Relaxed point defects in Ba4HfPt2TiO12 (R3m)

Each is one defect in a periodic cell, named by the atoms that it adds and removes. Nearby atoms may have rearranged, and its site needn't be the most stable one. Unless it was free, the lattice is the bulk crystal's, which may come from another functional.

K in place of one Ba atom (Ba11Hf3KO36Pt6Ti3, charge +1), loosely relaxed in r2SCAN+rVV10:
60
Lattice="-8.6538 -4.9963 0 -8.6538 4.9963 0 -2.8846 -1.6654 -9.7984" pbc="T T T"
Hf -8.66 -1.654 -9.755
Hf -14.344 -1.67 -9.732
Hf -2.957 -1.692 -9.734
O -16.024 -2.396 -8.887
O -10.176 -2.484 -8.702
O -14.567 0.038 -8.717
O -8.713 0.063 -8.722
O -11.61 -4.986 -8.646
O -13.05 -2.509 -8.597
O -4.383 -2.528 -8.638
O -10.19 2.511 -8.563
O -7.27 -2.44 -8.506
Ba -8.696 -4.965 -8.277
Ba -11.532 0.008 -8.336
Ba -5.801 -0.03 -8.324
Pt -8.661 1.702 -7.591
Pt -11.565 -3.334 -7.528
Pt -14.446 1.651 -7.502
O -7.295 0.916 -6.278
O -12.866 -4.106 -6.169
O -10.232 -4.105 -6.216
O -17.277 -1.798 -6.198
O -11.515 -1.813 -6.178
O -13.123 0.808 -6.164
O -9.922 0.89 -6.224
O -7.075 -4.04 -6.09
O -5.654 -1.864 -6.115
Ba -11.505 3.319 -5.982
Ba -8.606 -1.672 -5.916
Ba -14.428 -1.696 -5.799
Pt -11.531 -3.356 -4.807
Pt -8.6 1.637 -4.848
Pt -14.378 1.576 -4.747
Ba -11.345 -0.133 -3.862
Ba -17.424 -0.089 -3.699
Ba -5.76 0.049 -3.659
O -8.614 0.087 -3.576
O -9.931 2.379 -3.558
O -7.283 2.393 -3.553
O -12.857 -2.568 -3.54
O -10.165 -2.607 -3.546
O -7.06 -2.529 -3.515
O -14.655 0.063 -3.506
O -2.926 0.113 -3.519
O -12.923 2.178 -3.371
Ti -11.538 -3.361 -2.128
Ti -6.013 -3.266 -2.12
O -12.779 1.253 -2.12
Ti -8.67 1.689 -2.138
Ba -14.43 -1.703 -1.409
O -11.555 -1.607 -1.262
Ba -8.712 -1.621 -1.321
K -2.847 -1.589 -1.27
O -7.192 0.835 -1.258
O -10.072 -4.088 -1.21
O -5.8 -1.704 -1.171
O -4.287 0.875 -1.154
O -8.6 3.325 -1.219
O -10.006 0.82 -1.141
O -15.754 0.822 -1.02

K in place of one Ba atom (Ba27Hf7KO84Pt14Ti7, charge -1), relaxed in r2SCAN+rVV10:
140
Lattice="-2.8846 -8.3271 9.7984 -8.6538 -1.6654 -9.7984 5.7692 -6.6617 -9.7984" pbc="T T T"
Hf -2.885 -8.325 -19.565
Ba -2.884 -8.325 -15.62
Ba -2.884 -11.618 -13.453
Ba -5.737 -6.681 -13.453
Ba -0.035 -6.677 -13.452
O -4.446 -9.228 -13.352
O -2.887 -6.522 -13.352
O -1.322 -9.227 -13.349
Ti -5.736 -9.971 -11.932
Ti -0.032 -9.972 -11.932
Ti -2.883 -5.031 -11.932
Ba -5.766 -13.311 -11.16
Ba 2.875 -8.327 -11.159
Ba -5.762 -3.336 -11.159
K -2.884 -8.325 -11.13
O -2.883 -13.341 -11.007
O -4.356 -10.84 -11.006
O -1.407 -10.837 -10.995
O -5.794 -8.345 -11.001
O 0.034 -8.347 -11
O -7.225 -5.816 -11.01
O -4.316 -5.792 -10.992
O -1.437 -5.791 -11.009
O 1.463 -5.817 -11.004
Hf -2.886 -11.629 -9.761
Hf -5.748 -6.673 -9.76
Hf -0.024 -6.673 -9.761
O -5.773 -14.966 -8.68
O -4.349 -12.508 -8.685
O -1.426 -12.508 -8.677
O -7.243 -7.499 -8.685
O 1.464 -7.5 -8.679
O 4.307 -7.505 -8.682
O -5.779 -4.967 -8.684
O 0.005 -4.968 -8.68
O -7.193 -2.505 -8.679
O -2.891 -9.993 -8.616
O -4.339 -7.491 -8.606
O -1.448 -7.489 -8.624
Ba -2.886 -14.977 -8.331
Ba -5.758 -9.981 -8.336
Ba -0.018 -9.984 -8.339
Ba -8.648 -4.999 -8.331
Ba -2.884 -5.011 -8.337
Ba 2.875 -5 -8.331
Pt -5.773 -13.322 -7.543
Pt -2.887 -8.325 -7.52
Pt 2.884 -8.327 -7.543
Pt -5.769 -3.327 -7.543
O -7.098 -14.081 -6.192
O -4.448 -14.081 -6.193
O -1.323 -14.089 -6.192
O -5.771 -11.782 -6.207
O 0 -11.797 -6.191
O -7.334 -9.087 -6.192
O -4.21 -9.093 -6.169
O -1.556 -9.09 -6.173
O 1.551 -9.095 -6.206
O 4.205 -9.095 -6.193
O -8.658 -6.795 -6.193
O -2.885 -6.793 -6.171
O 2.881 -6.799 -6.194
O -7.089 -4.094 -6.193
O -4.437 -4.098 -6.208
O -1.321 -4.091 -6.191
O 1.326 -4.091 -6.192
O -5.763 -1.8 -6.192
Ba -2.885 -11.658 -5.863
Ba -5.769 -6.659 -5.865
Ba 0.003 -6.659 -5.864
Pt -5.772 -13.308 -4.824
Pt -0.003 -13.325 -4.821
Pt -8.655 -8.32 -4.821
Pt -2.882 -8.325 -4.806
Pt 2.874 -8.332 -4.825
Pt -5.758 -3.335 -4.824
Pt 0.005 -3.33 -4.821
Ba -5.769 -9.998 -3.682
Ba 0.008 -9.987 -3.683
Ba -2.891 -4.99 -3.682
O -0.003 -14.869 -3.542
O -1.339 -12.553 -3.542
O 1.336 -12.553 -3.545
O -7.108 -12.547 -3.541
O -4.434 -12.544 -3.547
O -8.655 -9.867 -3.544
O -2.882 -9.874 -3.534
O 2.881 -9.872 -3.545
O -4.224 -7.553 -3.534
O 1.545 -7.555 -3.544
O -9.993 -7.549 -3.542
O -7.318 -7.549 -3.544
O -1.543 -7.55 -3.535
O -5.766 -4.875 -3.544
O 0.004 -4.873 -3.544
O -4.428 -2.559 -3.545
O -1.333 -2.556 -3.544
O 1.342 -2.557 -3.544
Ti -0.006 -13.326 -2.142
Ti -8.653 -8.317 -2.142
Ti -2.883 -8.325 -2.141
Ti 0.008 -3.332 -2.142
Ba -2.887 -11.665 -1.359
Ba -5.776 -6.653 -1.358
Ba 0.01 -6.657 -1.359
O 1.425 -14.144 -1.216
O -5.765 -11.679 -1.218
O 0.002 -11.676 -1.217
O -10.077 -9.146 -1.214
O -7.229 -9.148 -1.217
O -4.306 -9.148 -1.21
O -1.458 -9.145 -1.212
O 1.464 -9.144 -1.216
O -2.885 -6.681 -1.211
O -4.345 -4.152 -1.221
O -1.422 -4.15 -1.214
O 0.003 -1.684 -1.215
Hf -5.769 -9.997 0.028
Hf 0.006 -9.988 0.028
Hf -2.89 -4.99 0.027
O -7.235 -10.835 1.112
O -4.306 -10.834 1.119
O -1.461 -10.832 1.117
O 1.462 -10.837 1.114
O -5.769 -8.307 1.119
O -0.003 -8.301 1.118
O -4.35 -5.84 1.115
O -1.429 -5.838 1.12
O -2.886 -3.304 1.113
Ba -2.885 -8.325 1.469
Pt -2.883 -11.654 2.258
Pt -5.769 -6.662 2.257
Pt -0.004 -6.659 2.257
O -2.882 -10.125 3.61
O -4.445 -7.427 3.61
O -1.327 -7.424 3.611
Ba -5.774 -9.993 3.947
Ba 0.005 -9.994 3.946
Ba -2.884 -4.988 3.946
Ba -2.884 -8.325 6.115
